Relaxed surfaces of Hf6CO2 (P-31m)

Miller indices refer to the conventional cell with roughly a = 5.5 Å, c = 5.1 Å. A slab's termination, or an adsorbate's site, needn't be the most stable one. Unless it was free, the lattice is the bulk crystal's, which may come from another functional.

A (0001) slab (2 C, 12 Hf and 4 O atoms), relaxed in r2SCAN:
18
Lattice="5.6074 0 0 -2.8037 4.8562 0 0 0 25.2854" pbc="T T F"
O 2.804 1.619 7.849
Hf 3.727 0.053 8.823
Hf 0.986 1.602 8.823
Hf 3.698 3.201 8.823
C 0 0 10.06
Hf 1.847 0.001 11.338
Hf 4.683 1.599 11.338
Hf 1.881 3.256 11.338
O 2.804 1.619 12.631
O 0 3.237 12.655
Hf 0.922 1.6 13.947
Hf -1.879 3.257 13.947
Hf 0.957 4.855 13.947
C 0 0 15.225
Hf -0.894 1.655 16.462
Hf 1.818 3.255 16.462
Hf -0.924 4.803 16.462
O 0 3.237 17.437

A (0001) slab with H added as an adsorbate (6 C, 1 H, 36 Hf and 12 O atoms), relaxed in r2SCAN with the first 30 atoms held:
55
Lattice="0 9.7124 0 -8.4111 4.8562 0 0 0 25.2854" pbc="T T F"
O -2.804 1.619 6.599
O -5.607 6.475 6.599
O 0 6.475 6.599
Hf -1.91 3.201 7.573
Hf -4.684 4.909 7.573
Hf -7.425 6.458 7.573
Hf -1.818 6.458 7.573
Hf -4.713 8.058 7.573
Hf -7.487 9.765 7.573
Hf -1.88 9.765 7.573
Hf -4.621 11.314 7.573
Hf -7.517 12.914 7.573
C 0 0 8.81
C -2.804 4.856 8.81
C -5.607 9.712 8.81
Hf -0.925 1.599 10.088
Hf -3.726 3.256 10.088
Hf -6.564 4.858 10.088
Hf -0.957 4.858 10.088
Hf -3.728 6.455 10.088
Hf -6.53 8.112 10.088
Hf -0.922 8.112 10.088
Hf -3.76 9.714 10.088
Hf -6.532 11.311 10.088
O -2.804 1.619 11.381
O -5.607 3.237 11.405
O 0 3.237 11.405
O -5.607 6.475 11.381
O 0 6.475 11.381
O -2.804 8.094 11.405
Hf -1.883 3.257 12.702
Hf -4.649 4.858 12.702
Hf -7.492 6.454 12.71
Hf -1.879 6.453 12.702
Hf -4.681 8.112 12.691
Hf -7.456 9.711 12.691
Hf -1.843 9.71 12.71
Hf -4.685 11.314 12.691
Hf -7.487 12.973 12.71
C 0 0 13.937
C -2.804 4.856 13.964
C -5.608 9.712 13.952
Hf -0.863 1.633 15.246
Hf -3.791 3.274 15.231
Hf -6.565 4.788 15.245
Hf -0.939 4.791 15.231
Hf -3.679 6.503 15.231
Hf -6.59 8.125 15.205
Hf -0.982 8.147 15.245
Hf -3.741 9.654 15.205
Hf -6.49 11.357 15.205
O -8.378 8.092 16.207
O -2.817 8.122 16.207
O -5.624 12.923 16.207
H -8.41 4.856 16.415

A (0001) slab with H added as an adsorbate (6 C, 1 H, 36 Hf and 12 O atoms), relaxed in r2SCAN with the first 30 atoms held:
55
Lattice="0 9.7124 0 -8.4111 4.8562 0 0 0 25.2854" pbc="T T F"
O -2.804 1.619 6.599
O -5.607 6.475 6.599
O 0 6.475 6.599
Hf -1.91 3.201 7.573
Hf -4.684 4.909 7.573
Hf -7.425 6.458 7.573
Hf -1.818 6.458 7.573
Hf -4.713 8.058 7.573
Hf -7.487 9.765 7.573
Hf -1.88 9.765 7.573
Hf -4.621 11.314 7.573
Hf -7.517 12.914 7.573
C 0 0 8.81
C -2.804 4.856 8.81
C -5.607 9.712 8.81
Hf -0.925 1.599 10.088
Hf -3.726 3.256 10.088
Hf -6.564 4.858 10.088
Hf -0.957 4.858 10.088
Hf -3.728 6.455 10.088
Hf -6.53 8.112 10.088
Hf -0.922 8.112 10.088
Hf -3.76 9.714 10.088
Hf -6.532 11.311 10.088
O -2.804 1.619 11.381
O -5.607 3.237 11.405
O 0 3.237 11.405
O -5.607 6.475 11.381
O 0 6.475 11.381
O -2.804 8.094 11.405
Hf -1.871 3.255 12.682
Hf -4.654 4.855 12.688
Hf -7.49 6.443 12.705
Hf -1.889 6.454 12.699
Hf -4.679 8.116 12.707
Hf -7.465 9.719 12.706
Hf -1.857 9.717 12.718
Hf -4.695 11.298 12.696
Hf -7.488 12.972 12.688
C -2.817 4.851 13.967
C -5.634 9.721 13.992
C -0.012 9.691 14
Hf -0.871 1.65 15.238
Hf -3.716 3.179 15.159
Hf -6.561 4.73 15.214
Hf -0.944 4.749 15.206
Hf -3.684 6.492 15.23
Hf -6.552 8.072 15.204
Hf -0.982 8.056 15.24
Hf -3.754 9.614 15.227
Hf -6.506 11.409 15.238
O -5.435 3.222 16.176
O -8.367 8.081 16.192
O -2.783 8.081 16.201
H -7.719 12.956 16.197

A (0001) slab with H added as an adsorbate (6 C, 1 H, 36 Hf and 12 O atoms), relaxed in r2SCAN with the first 30 atoms held:
55
Lattice="0 9.7124 0 -8.4111 4.8562 0 0 0 25.2854" pbc="T T F"
O -2.804 1.619 6.599
O -5.607 6.475 6.599
O 0 6.475 6.599
Hf -1.91 3.201 7.573
Hf -4.684 4.909 7.573
Hf -7.425 6.458 7.573
Hf -1.818 6.458 7.573
Hf -4.713 8.058 7.573
Hf -7.487 9.765 7.573
Hf -1.88 9.765 7.573
Hf -4.621 11.314 7.573
Hf -7.517 12.914 7.573
C 0 0 8.81
C -2.804 4.856 8.81
C -5.607 9.712 8.81
Hf -0.925 1.599 10.088
Hf -3.726 3.256 10.088
Hf -6.564 4.858 10.088
Hf -0.957 4.858 10.088
Hf -3.728 6.455 10.088
Hf -6.53 8.112 10.088
Hf -0.922 8.112 10.088
Hf -3.76 9.714 10.088
Hf -6.532 11.311 10.088
O -2.804 1.619 11.381
O -5.607 3.237 11.405
O 0 3.237 11.405
O -5.607 6.475 11.381
O 0 6.475 11.381
O -2.804 8.094 11.405
Hf -1.879 3.257 12.7
Hf -4.654 4.852 12.704
Hf -7.49 6.461 12.704
Hf -1.88 6.457 12.695
Hf -4.678 8.112 12.704
Hf -7.456 9.712 12.695
Hf -1.847 9.712 12.7
Hf -4.685 11.312 12.7
Hf -7.486 12.968 12.695
C -2.782 4.862 13.993
C -5.623 9.728 13.993
C -0.006 9.691 13.992
Hf -0.905 1.658 15.197
Hf -3.786 3.242 15.196
Hf -6.525 4.816 15.178
Hf -0.915 4.8 15.229
Hf -3.712 6.51 15.179
Hf -6.585 8.098 15.178
Hf -0.993 8.105 15.229
Hf -3.719 9.668 15.196
Hf -6.503 11.377 15.229
O -5.582 3.256 16.188
H -5.607 6.475 16.184
O -8.407 8.064 16.188
O -2.832 8.107 16.188
